Relaxed structures from a DFT study of Ru at the Σ5 (210)[001] symmetric tilt grain boundary in fcc Rh

They can include metastable forms and reference structures, such as a clean host or a free molecule. Learned potentials proposed many of the starting structures, and made any amorphous part.

A periodic cell (Rh149Ru), relaxed in r2SCAN with the first 25 atoms held:
150
Lattice="9.5015 -4.2492 0 0 8.4984 0 0 0 26.248" pbc="T T T"
Rh 6.651 -1.635 1.146
Rh 0.95 2.614 1.146
Rh 4.751 2.614 1.146
Rh 8.551 2.614 1.146
Rh 2.85 6.863 1.146
Rh 8.551 -3.368 1.787
Rh 2.85 0.881 1.787
Rh 6.651 0.881 1.787
Rh 0.95 5.13 1.787
Rh 4.751 5.13 1.787
Rh 8.551 -3.421 24.378
Rh 2.85 0.828 24.378
Rh 6.651 0.828 24.378
Rh 0.95 5.077 24.378
Rh 4.751 5.077 24.378
Rh 6.651 -1.704 25.025
Rh 0.95 2.545 25.025
Rh 4.751 2.545 25.025
Rh 8.551 2.545 25.025
Rh 2.85 6.794 25.025
Rh 0.95 0.021 26.214
Rh 4.751 0.021 26.214
Rh 8.551 0.021 26.214
Rh 2.85 4.27 26.214
Rh 6.651 4.27 26.214
Rh 4.751 -0.819 2.694
Rh 8.551 -0.819 2.695
Rh 2.851 3.43 2.695
Rh 6.651 3.43 2.694
Rh 0.95 7.679 2.694
Rh 6.65 -2.543 3.578
Rh 0.95 1.708 3.579
Rh 4.75 1.706 3.578
Rh 8.552 1.707 3.579
Rh 2.849 5.957 3.579
Rh 2.85 0.023 4.38
Rh 6.653 0.022 4.378
Rh 0.95 4.272 4.377
Rh 4.748 4.271 4.378
Rh 8.55 4.272 4.38
Rh 4.75 -1.682 5.248
Rh 8.552 -1.684 5.249
Rh 2.848 2.565 5.25
Rh 6.65 2.567 5.248
Rh 0.949 6.814 5.249
Rh 0.95 0.869 6.124
Rh 4.755 0.868 6.123
Rh 8.551 0.868 6.129
Rh 2.851 5.118 6.129
Rh 6.647 5.117 6.123
Rh 2.849 -0.819 6.916
Rh 6.655 -0.818 6.915
Rh 0.95 3.422 6.931
Rh 4.746 3.431 6.915
Rh 8.552 3.431 6.916
Rh 8.562 -2.514 7.806
Rh 2.841 1.735 7.806
Rh 6.647 1.738 7.793
Rh 0.951 5.98 7.792
Rh 4.756 5.987 7.793
Rh 0.95 0.039 8.67
Rh 4.751 0.029 8.663
Rh 8.563 0.017 8.671
Rh 2.838 4.266 8.671
Rh 6.651 4.278 8.663
Rh 6.645 -1.657 9.462
Ru 0.95 2.594 9.466
Rh 4.756 2.593 9.462
Rh 8.553 2.593 9.461
Rh 2.848 6.841 9.461
Rh 8.558 -3.374 10.341
Rh 2.842 0.875 10.341
Rh 6.651 0.867 10.348
Rh 0.95 5.1 10.345
Rh 4.75 5.116 10.347
Rh 8.557 -0.836 11.241
Rh 2.844 3.414 11.241
Rh 4.755 -0.84 11.26
Rh 6.646 3.409 11.26
Rh 0.95 7.663 11.259
Rh 6.655 -2.559 11.897
Rh 0.95 1.681 11.893
Rh 4.746 1.691 11.897
Rh 8.553 1.694 11.898
Rh 2.849 5.944 11.898
Rh 2.85 -0.006 13.078
Rh 6.645 -0.011 13.094
Rh 0.951 4.229 13.082
Rh 4.759 4.238 13.094
Rh 8.554 4.243 13.078
Rh 6.651 -2.589 14.267
Rh 0.95 1.669 14.27
Rh 4.749 1.66 14.267
Rh 8.55 1.658 14.266
Rh 2.851 5.907 14.266
Rh 4.749 -0.864 14.907
Rh 8.55 -0.863 14.909
Rh 2.853 3.386 14.909
Rh 6.654 3.385 14.907
Rh 0.951 7.637 14.902
Rh 8.552 -3.414 15.814
Rh 2.849 0.835 15.814
Rh 6.65 0.834 15.814
Rh 0.95 5.084 15.812
Rh 4.751 5.083 15.814
Rh 6.651 -1.693 16.702
Rh 0.95 2.557 16.706
Rh 4.75 2.556 16.702
Rh 8.551 2.557 16.701
Rh 2.85 6.806 16.701
Rh 0.95 -0.011 17.498
Rh 4.751 -0.011 17.499
Rh 8.551 -0.01 17.499
Rh 2.851 4.239 17.499
Rh 6.652 4.238 17.499
Rh 8.551 -2.558 18.369
Rh 2.851 1.691 18.37
Rh 6.651 1.691 18.369
Rh 0.95 5.941 18.369
Rh 4.751 5.941 18.369
Rh 0.95 3.386 19.25
Rh 8.551 3.385 19.25
Rh 2.85 -0.864 19.25
Rh 6.651 -0.864 19.251
Rh 4.751 3.385 19.251
Rh 0.95 0.823 20.035
Rh 4.751 0.823 20.035
Rh 8.552 0.823 20.035
Rh 2.851 5.072 20.035
Rh 6.651 5.072 20.035
Rh 4.751 -1.73 20.919
Rh 8.552 -1.73 20.919
Rh 2.851 2.519 20.919
Rh 6.651 2.519 20.919
Rh 0.95 6.768 20.919
Rh 2.85 -0.029 21.788
Rh 6.651 -0.029 21.789
Rh 0.95 4.22 21.788
Rh 4.75 4.22 21.788
Rh 8.551 4.22 21.788
Rh 6.651 -2.596 22.584
Rh 0.951 1.653 22.584
Rh 4.751 1.654 22.584
Rh 8.552 1.653 22.584
Rh 2.851 5.903 22.584
Rh 4.751 -0.871 23.474
Rh 8.552 -0.871 23.474
Rh 2.851 3.379 23.474
Rh 6.651 3.379 23.474
Rh 0.95 7.628 23.474

A periodic cell (Rh149Ru), relaxed in r2SCAN with the first 25 atoms held:
150
Lattice="9.5015 -4.2492 0 0 8.4984 0 0 0 26.248" pbc="T T T"
Rh 6.651 -1.635 1.146
Rh 0.95 2.614 1.146
Rh 4.751 2.614 1.146
Rh 8.551 2.614 1.146
Rh 2.85 6.863 1.146
Rh 8.551 -3.368 1.787
Rh 2.85 0.881 1.787
Rh 6.651 0.881 1.787
Rh 0.95 5.13 1.787
Rh 4.751 5.13 1.787
Rh 8.551 -3.421 24.378
Rh 2.85 0.828 24.378
Rh 6.651 0.828 24.378
Rh 0.95 5.077 24.378
Rh 4.751 5.077 24.378
Rh 6.651 -1.704 25.025
Rh 0.95 2.545 25.025
Rh 4.751 2.545 25.025
Rh 8.551 2.545 25.025
Rh 2.85 6.794 25.025
Rh 0.95 0.021 26.214
Rh 4.751 0.021 26.214
Rh 8.551 0.021 26.214
Rh 2.85 4.27 26.214
Rh 6.651 4.27 26.214
Rh 4.751 -0.816 2.693
Rh 8.551 -0.817 2.693
Rh 2.851 3.433 2.693
Rh 6.651 3.433 2.694
Rh 0.95 7.681 2.695
Rh 6.65 -2.537 3.579
Rh 0.95 1.712 3.579
Rh 4.751 1.712 3.579
Rh 8.551 1.711 3.58
Rh 2.851 5.961 3.58
Rh 2.85 0.029 4.379
Rh 6.65 0.028 4.379
Rh 0.95 4.278 4.379
Rh 4.751 4.277 4.379
Rh 8.551 4.278 4.379
Rh 4.75 -1.675 5.249
Rh 8.551 -1.675 5.249
Rh 2.85 2.574 5.249
Rh 6.65 2.574 5.249
Rh 0.95 6.823 5.248
Rh 0.95 0.88 6.128
Rh 4.751 0.88 6.129
Rh 8.551 0.879 6.131
Rh 2.851 5.129 6.13
Rh 6.651 5.129 6.129
Rh 2.85 -0.809 6.915
Rh 6.651 -0.81 6.915
Rh 0.95 3.441 6.915
Rh 4.751 3.439 6.916
Rh 8.552 3.44 6.915
Rh 8.552 -2.506 7.799
Rh 2.851 1.744 7.798
Rh 6.654 1.742 7.798
Rh 0.951 5.992 7.799
Rh 4.749 5.992 7.798
Rh 0.95 0.04 8.668
Rh 4.751 0.041 8.667
Rh 8.553 0.039 8.671
Rh 2.849 4.288 8.671
Rh 6.652 4.29 8.667
Rh 6.648 -1.644 9.46
Rh 0.95 2.606 9.46
Rh 4.754 2.605 9.46
Rh 8.553 2.606 9.464
Rh 2.849 6.856 9.465
Rh 8.553 -3.367 10.353
Rh 2.849 0.883 10.352
Rh 6.654 0.88 10.352
Rh 0.95 5.118 10.372
Rh 4.747 5.129 10.352
Rh 4.755 -0.816 11.255
Rh 8.562 -0.817 11.286
Rh 2.841 3.433 11.285
Rh 6.647 3.434 11.255
Rh 0.95 7.678 11.257
Rh 6.651 -2.535 11.901
Rh 0.951 1.723 11.902
Rh 4.751 1.714 11.901
Rh 8.553 1.714 11.9
Rh 2.849 5.963 11.9
Rh 2.85 -0.01 13.09
Rh 6.649 -0.006 13.088
Ru 0.951 4.218 13.101
Rh 4.755 4.243 13.088
Rh 8.554 4.24 13.09
Rh 6.65 -2.601 14.271
Rh 4.751 1.648 14.271
Rh 8.556 1.644 14.27
Rh 0.95 1.653 14.272
Rh 2.845 5.893 14.27
Rh 4.756 -0.87 14.908
Rh 8.56 -0.873 14.879
Rh 2.844 3.376 14.879
Rh 6.647 3.379 14.908
Rh 0.951 7.624 14.907
Rh 8.551 -3.425 15.815
Rh 2.85 0.824 15.815
Rh 6.654 0.823 15.814
Rh 0.95 5.056 15.792
Rh 4.747 5.072 15.814
Rh 6.647 -1.705 16.704
Rh 0.95 2.544 16.705
Rh 4.755 2.545 16.704
Rh 8.553 2.545 16.698
Rh 2.849 6.794 16.698
Rh 0.951 -0.021 17.498
Rh 4.751 -0.02 17.498
Rh 8.553 -0.022 17.495
Rh 2.849 4.227 17.495
Rh 6.652 4.229 17.498
Rh 8.551 -2.566 18.369
Rh 2.851 1.683 18.369
Rh 6.654 1.682 18.369
Rh 0.95 5.932 18.368
Rh 4.748 5.931 18.369
Rh 2.849 -0.871 19.249
Rh 6.651 -0.872 19.249
Rh 0.95 3.379 19.25
Rh 4.751 3.377 19.249
Rh 8.552 3.378 19.249
Rh 0.951 0.817 20.035
Rh 4.751 0.817 20.034
Rh 8.552 0.817 20.033
Rh 2.851 5.066 20.033
Rh 6.651 5.066 20.034
Rh 4.751 -1.735 20.919
Rh 8.552 -1.735 20.919
Rh 2.851 2.515 20.919
Rh 6.652 2.515 20.919
Rh 0.951 6.764 20.92
Rh 2.851 -0.032 21.788
Rh 6.651 -0.033 21.788
Rh 0.95 4.217 21.788
Rh 4.751 4.216 21.788
Rh 8.551 4.217 21.788
Rh 6.651 -2.598 22.584
Rh 0.951 1.651 22.584
Rh 4.751 1.651 22.584
Rh 8.551 1.65 22.583
Rh 2.852 5.9 22.583
Rh 4.751 -0.872 23.474
Rh 8.551 -0.872 23.474
Rh 2.851 3.377 23.474
Rh 6.651 3.377 23.474
Rh 0.95 7.625 23.472

A periodic cell (Rh149Ru, net moment 0.6 μB), relaxed in r2SCAN with the first 25 atoms held:
150
Lattice="9.5015 -4.2492 0 0 8.4984 0 0 0 26.248" pbc="T T T"
Rh 6.651 -1.635 1.146
Rh 0.95 2.614 1.146
Rh 4.751 2.614 1.146
Rh 8.551 2.614 1.146
Rh 2.85 6.863 1.146
Rh 8.551 -3.368 1.787
Rh 2.85 0.881 1.787
Rh 6.651 0.881 1.787
Rh 0.95 5.13 1.787
Rh 4.751 5.13 1.787
Rh 8.551 -3.421 24.378
Rh 2.85 0.828 24.378
Rh 6.651 0.828 24.378
Rh 0.95 5.077 24.378
Rh 4.751 5.077 24.378
Rh 6.651 -1.704 25.025
Rh 0.95 2.545 25.025
Rh 4.751 2.545 25.025
Rh 8.551 2.545 25.025
Rh 2.85 6.794 25.025
Rh 0.95 0.021 26.214
Rh 4.751 0.021 26.214
Rh 8.551 0.021 26.214
Rh 2.85 4.27 26.214
Rh 6.651 4.27 26.214
Rh 4.751 -0.817 2.693
Rh 8.551 -0.817 2.693
Rh 2.851 3.433 2.693
Rh 6.651 3.433 2.694
Rh 0.95 7.681 2.695
Rh 6.65 -2.538 3.579
Rh 0.95 1.712 3.579
Rh 4.751 1.711 3.579
Rh 8.551 1.711 3.58
Rh 2.851 5.96 3.58
Rh 2.85 0.028 4.379
Rh 6.65 0.027 4.379
Rh 0.95 4.277 4.379
Rh 4.751 4.277 4.379
Rh 8.551 4.277 4.379
Rh 4.75 -1.676 5.248
Rh 8.551 -1.676 5.248
Rh 2.85 2.574 5.248
Rh 6.65 2.573 5.248
Rh 0.95 6.823 5.248
Rh 0.95 0.879 6.128
Rh 4.751 0.879 6.129
Rh 8.551 0.879 6.13
Rh 2.851 5.128 6.13
Rh 6.651 5.128 6.129
Rh 2.85 -0.81 6.914
Rh 6.651 -0.811 6.915
Rh 0.95 3.44 6.915
Rh 4.751 3.439 6.915
Rh 8.552 3.439 6.914
Rh 8.552 -2.507 7.798
Rh 2.851 1.743 7.798
Rh 6.654 1.741 7.797
Rh 0.951 5.991 7.797
Rh 4.749 5.99 7.797
Rh 0.95 0.039 8.667
Rh 4.751 0.04 8.667
Rh 8.553 0.038 8.67
Rh 2.849 4.287 8.67
Rh 6.652 4.289 8.667
Rh 6.648 -1.645 9.46
Rh 0.95 2.605 9.46
Rh 4.754 2.604 9.46
Rh 8.553 2.605 9.464
Rh 2.849 6.854 9.464
Rh 8.552 -3.368 10.352
Rh 2.849 0.881 10.352
Rh 6.654 0.878 10.352
Rh 0.95 5.119 10.369
Rh 4.747 5.128 10.352
Rh 4.755 -0.817 11.256
Rh 8.562 -0.819 11.284
Rh 2.84 3.43 11.284
Rh 6.647 3.432 11.256
Rh 0.95 7.675 11.257
Rh 6.651 -2.537 11.9
Rh 0.951 1.719 11.901
Rh 4.751 1.713 11.9
Rh 8.553 1.712 11.899
Rh 2.849 5.961 11.899
Rh 2.85 -0.011 13.09
Rh 6.65 -0.006 13.088
Ru 0.951 4.22 13.097
Rh 4.754 4.243 13.088
Rh 8.554 4.239 13.09
Rh 6.65 -2.601 14.271
Rh 4.751 1.648 14.271
Rh 8.555 1.646 14.27
Rh 0.95 1.652 14.271
Rh 2.846 5.895 14.27
Rh 4.756 -0.869 14.909
Rh 8.561 -0.872 14.881
Rh 2.843 3.377 14.882
Rh 6.647 3.38 14.909
Rh 0.951 7.624 14.908
Rh 8.551 -3.424 15.815
Rh 2.85 0.826 15.815
Rh 6.654 0.824 15.814
Rh 0.95 5.061 15.795
Rh 4.747 5.073 15.814
Rh 6.647 -1.704 16.704
Rh 0.95 2.545 16.704
Rh 4.754 2.545 16.704
Rh 8.553 2.545 16.699
Rh 2.849 6.795 16.699
Rh 0.951 -0.02 17.498
Rh 4.751 -0.019 17.499
Rh 8.553 -0.021 17.496
Rh 2.849 4.228 17.496
Rh 6.652 4.23 17.499
Rh 8.551 -2.565 18.369
Rh 2.851 1.684 18.369
Rh 6.654 1.682 18.369
Rh 0.95 5.933 18.37
Rh 4.748 5.932 18.369
Rh 2.85 -0.871 19.25
Rh 6.651 -0.871 19.249
Rh 0.95 3.379 19.25
Rh 4.751 3.378 19.249
Rh 8.552 3.379 19.25
Rh 0.951 0.817 20.035
Rh 4.751 0.817 20.035
Rh 8.551 0.817 20.033
Rh 2.851 5.066 20.033
Rh 6.651 5.066 20.035
Rh 4.751 -1.734 20.919
Rh 8.552 -1.734 20.919
Rh 2.851 2.515 20.919
Rh 6.652 2.515 20.919
Rh 0.951 6.764 20.921
Rh 2.851 -0.032 21.788
Rh 6.651 -0.033 21.788
Rh 0.95 4.217 21.788
Rh 4.751 4.217 21.788
Rh 8.551 4.217 21.788
Rh 6.651 -2.598 22.584
Rh 0.951 1.651 22.584
Rh 4.751 1.651 22.584
Rh 8.551 1.651 22.583
Rh 2.852 5.9 22.583
Rh 4.751 -0.872 23.474
Rh 8.551 -0.872 23.474
Rh 2.851 3.377 23.474
Rh 6.652 3.377 23.474
Rh 0.95 7.625 23.472

A slab (Rh149Ru, net moment 7.2 μB), relaxed in r2SCAN with the first 25 atoms held:
150
Lattice="9.5015 -4.2492 0 0 8.4984 0 0 0 37.74" pbc="T T F"
Rh 8.548 -3.457 17.471
Rh 2.847 0.792 17.471
Rh 6.647 0.792 17.471
Rh 0.946 5.041 17.471
Rh 4.747 5.041 17.471
Rh 6.647 -1.758 18.122
Rh 0.947 2.491 18.122
Rh 4.747 2.491 18.122
Rh 8.548 2.491 18.122
Rh 2.847 6.74 18.122
Rh 0.947 0.028 19.313
Rh 4.747 0.028 19.313
Rh 8.548 0.028 19.313
Rh 2.847 4.278 19.313
Rh 6.647 4.278 19.313
Rh 6.647 -1.56 20.485
Rh 0.947 2.688 20.485
Rh 4.747 2.688 20.485
Rh 8.548 2.688 20.485
Rh 2.847 6.938 20.485
Rh 8.548 -3.306 21.118
Rh 2.847 0.943 21.118
Rh 6.647 0.943 21.118
Rh 0.946 5.192 21.118
Rh 4.747 5.192 21.118
Rh 2.845 -0.075 6.494
Rh 6.646 -0.075 6.494
Rh 0.945 4.174 6.494
Rh 4.746 4.174 6.494
Rh 8.546 4.174 6.494
Rh 6.646 -2.635 7.256
Rh 0.945 1.614 7.256
Rh 4.746 1.614 7.256
Rh 8.546 1.614 7.256
Rh 2.845 5.863 7.256
Rh 4.745 -0.954 8.012
Rh 8.545 -0.954 8.012
Rh 2.845 3.295 8.012
Rh 6.645 3.295 8.012
Rh 0.944 7.544 8.012
Rh 8.546 -3.464 8.924
Rh 2.845 0.785 8.924
Rh 6.646 0.785 8.924
Rh 0.945 5.035 8.924
Rh 4.745 5.035 8.924
Rh 6.646 -1.754 9.776
Rh 0.945 2.495 9.776
Rh 4.746 2.495 9.776
Rh 8.546 2.495 9.776
Rh 2.845 6.744 9.776
Rh 0.945 -0.071 10.595
Rh 4.746 -0.071 10.595
Rh 8.547 -0.071 10.595
Rh 2.846 4.179 10.595
Rh 6.646 4.179 10.595
Rh 8.546 -2.623 11.459
Rh 2.846 1.626 11.459
Rh 6.646 1.626 11.459
Rh 0.945 5.875 11.459
Rh 4.746 5.875 11.459
Rh 2.846 -0.931 12.317
Rh 6.647 -0.931 12.317
Rh 0.946 3.318 12.317
Rh 4.747 3.318 12.317
Rh 8.547 3.318 12.317
Rh 0.946 0.76 13.127
Rh 4.746 0.76 13.127
Rh 8.547 0.76 13.127
Rh 2.846 5.01 13.127
Rh 6.647 5.01 13.127
Rh 4.747 -1.781 14.018
Rh 8.547 -1.781 14.018
Rh 2.846 2.468 14.018
Rh 6.647 2.468 14.018
Rh 0.946 6.718 14.018
Rh 2.847 -0.082 14.872
Rh 6.648 -0.082 14.872
Rh 0.947 4.167 14.872
Rh 4.748 4.167 14.872
Rh 8.548 4.167 14.872
Rh 6.647 -2.648 15.671
Rh 0.946 1.601 15.671
Rh 4.747 1.601 15.671
Rh 8.547 1.601 15.671
Rh 2.846 5.85 15.671
Rh 4.747 -0.913 16.567
Rh 8.548 -0.912 16.567
Rh 2.847 3.337 16.567
Rh 6.648 3.337 16.567
Rh 0.947 7.586 16.567
Rh 4.747 -0.757 22.038
Rh 8.547 -0.757 22.038
Rh 2.848 3.493 22.038
Rh 6.648 3.493 22.037
Rh 0.947 7.742 22.038
Rh 6.647 -2.475 22.91
Rh 0.947 1.776 22.91
Rh 4.748 1.774 22.91
Rh 8.548 1.775 22.912
Rh 2.847 6.025 22.912
Rh 2.848 0.09 23.712
Rh 6.65 0.088 23.711
Rh 0.947 4.341 23.706
Rh 4.745 4.338 23.712
Rh 8.547 4.34 23.712
Rh 4.747 -1.617 24.595
Rh 8.548 -1.619 24.596
Rh 2.846 2.63 24.596
Rh 6.647 2.632 24.595
Rh 0.946 6.879 24.596
Rh 0.947 0.935 25.451
Rh 4.753 0.934 25.451
Rh 8.548 0.934 25.457
Rh 2.847 5.183 25.457
Rh 6.642 5.183 25.45
Rh 2.845 -0.751 26.272
Rh 6.652 -0.751 26.272
Rh 0.946 3.487 26.278
Rh 4.741 3.498 26.272
Rh 8.548 3.499 26.272
Rh 8.559 -2.443 27.148
Rh 2.835 1.806 27.148
Rh 6.645 1.805 27.139
Rh 0.946 6.051 27.138
Rh 4.748 6.055 27.139
Rh 0.945 0.127 27.985
Rh 4.747 0.113 27.975
Rh 8.565 0.1 27.981
Rh 2.827 4.349 27.981
Rh 6.645 4.362 27.976
Rh 6.642 -1.595 28.813
Ru 0.946 2.658 28.838
Rh 4.751 2.654 28.813
Rh 8.55 2.656 28.812
Rh 2.842 6.905 28.812
Rh 8.551 -3.319 29.709
Rh 2.84 0.93 29.709
Rh 6.647 0.915 29.72
Rh 0.945 5.153 29.721
Rh 4.744 5.165 29.72
Rh 4.75 -0.769 30.488
Rh 8.552 -0.766 30.484
Rh 2.841 3.483 30.484
Rh 6.643 3.481 30.488
Rh 0.945 7.741 30.493
Rh 6.65 -2.47 31.242
Rh 0.946 1.792 31.242
Rh 4.743 1.779 31.242
Rh 8.55 1.8 31.242
Rh 2.843 6.049 31.242

A slab (Rh149Ru, net moment 5.8 μB), relaxed in r2SCAN with the first 25 atoms held:
150
Lattice="9.5015 -4.2492 0 0 8.4984 0 0 0 37.74" pbc="T T F"
Rh 8.548 -3.457 17.471
Rh 2.847 0.792 17.471
Rh 6.647 0.792 17.471
Rh 0.946 5.041 17.471
Rh 4.747 5.041 17.471
Rh 6.647 -1.758 18.122
Rh 0.947 2.491 18.122
Rh 4.747 2.491 18.122
Rh 8.548 2.491 18.122
Rh 2.847 6.74 18.122
Rh 0.947 0.028 19.313
Rh 4.747 0.028 19.313
Rh 8.548 0.028 19.313
Rh 2.847 4.278 19.313
Rh 6.647 4.278 19.313
Rh 6.647 -1.56 20.485
Rh 0.947 2.688 20.485
Rh 4.747 2.688 20.485
Rh 8.548 2.688 20.485
Rh 2.847 6.938 20.485
Rh 8.548 -3.306 21.118
Rh 2.847 0.943 21.118
Rh 6.647 0.943 21.118
Rh 0.946 5.192 21.118
Rh 4.747 5.192 21.118
Rh 2.845 -0.076 6.494
Rh 6.646 -0.076 6.494
Rh 0.945 4.174 6.494
Rh 4.746 4.174 6.494
Rh 8.546 4.174 6.494
Rh 6.646 -2.635 7.256
Rh 0.945 1.614 7.256
Rh 4.745 1.614 7.256
Rh 8.546 1.614 7.256
Rh 2.845 5.863 7.256
Rh 4.745 -0.954 8.012
Rh 8.545 -0.954 8.012
Rh 2.845 3.295 8.012
Rh 6.645 3.295 8.012
Rh 0.944 7.544 8.012
Rh 8.546 -3.464 8.924
Rh 2.845 0.785 8.923
Rh 6.646 0.785 8.924
Rh 0.945 5.034 8.923
Rh 4.745 5.034 8.923
Rh 6.646 -1.754 9.776
Rh 0.945 2.495 9.776
Rh 4.745 2.495 9.776
Rh 8.546 2.495 9.776
Rh 2.845 6.744 9.776
Rh 0.945 -0.071 10.595
Rh 4.746 -0.071 10.595
Rh 8.547 -0.071 10.595
Rh 2.846 4.178 10.595
Rh 6.646 4.179 10.595
Rh 8.546 -2.624 11.459
Rh 2.845 1.626 11.459
Rh 6.646 1.626 11.459
Rh 0.945 5.875 11.459
Rh 4.746 5.875 11.459
Rh 2.846 -0.931 12.316
Rh 6.647 -0.931 12.317
Rh 0.946 3.318 12.316
Rh 4.747 3.318 12.316
Rh 8.547 3.318 12.317
Rh 0.946 0.76 13.127
Rh 4.746 0.76 13.127
Rh 8.547 0.76 13.127
Rh 2.846 5.01 13.127
Rh 6.647 5.01 13.127
Rh 4.747 -1.781 14.018
Rh 8.547 -1.781 14.018
Rh 2.846 2.468 14.018
Rh 6.647 2.468 14.018
Rh 0.946 6.717 14.018
Rh 2.847 -0.082 14.872
Rh 6.648 -0.082 14.872
Rh 0.947 4.167 14.872
Rh 4.748 4.167 14.872
Rh 8.548 4.167 14.872
Rh 6.647 -2.648 15.671
Rh 0.946 1.601 15.671
Rh 4.746 1.601 15.671
Rh 8.547 1.601 15.671
Rh 2.846 5.85 15.671
Rh 4.747 -0.913 16.567
Rh 8.548 -0.912 16.567
Rh 2.847 3.337 16.567
Rh 6.648 3.337 16.567
Rh 0.947 7.586 16.567
Rh 4.747 -0.756 22.038
Rh 8.549 -0.757 22.038
Rh 2.847 3.494 22.033
Rh 6.647 3.492 22.038
Rh 0.947 7.742 22.037
Rh 6.648 -2.474 22.91
Rh 0.947 1.776 22.912
Rh 4.747 1.776 22.912
Rh 8.548 1.775 22.91
Rh 2.847 6.025 22.91
Rh 2.847 0.091 23.712
Rh 6.647 0.089 23.711
Rh 0.948 4.338 23.713
Rh 4.746 4.338 23.713
Rh 8.548 4.338 23.711
Rh 4.747 -1.618 24.595
Rh 8.549 -1.62 24.595
Rh 2.846 2.632 24.594
Rh 6.645 2.629 24.595
Rh 0.945 6.881 24.595
Rh 0.948 0.936 25.456
Rh 4.746 0.936 25.456
Rh 8.548 0.936 25.455
Rh 2.847 5.184 25.454
Rh 6.648 5.185 25.455
Rh 2.846 -0.755 26.265
Rh 6.653 -0.754 26.266
Rh 0.946 3.496 26.274
Rh 4.746 3.496 26.274
Rh 8.54 3.495 26.266
Rh 8.549 -2.446 27.143
Rh 6.645 1.803 27.143
Rh 0.944 6.052 27.14
Rh 4.749 6.052 27.14
Rh 2.846 1.791 27.16
Rh 0.949 0.115 27.981
Rh 4.743 0.115 27.981
Rh 8.542 0.117 27.979
Rh 2.846 4.364 27.972
Rh 6.651 4.367 27.979
Rh 6.646 -1.59 28.817
Rh 0.951 2.651 28.819
Rh 4.74 2.651 28.819
Rh 8.548 2.659 28.817
Rh 2.846 6.92 28.807
Rh 8.552 -3.331 29.739
Ru 2.845 0.934 29.708
Rh 6.64 0.918 29.739
Rh 0.947 5.17 29.722
Rh 4.743 5.17 29.722
Rh 4.72 -0.755 30.478
Rh 8.549 -0.764 30.485
Rh 2.846 3.493 30.471
Rh 6.644 3.485 30.485
Rh 0.972 7.744 30.477
Rh 6.645 -2.46 31.245
Rh 0.983 1.77 31.242
Rh 4.709 1.77 31.242
Rh 8.549 1.789 31.245
Rh 2.846 6.061 31.249
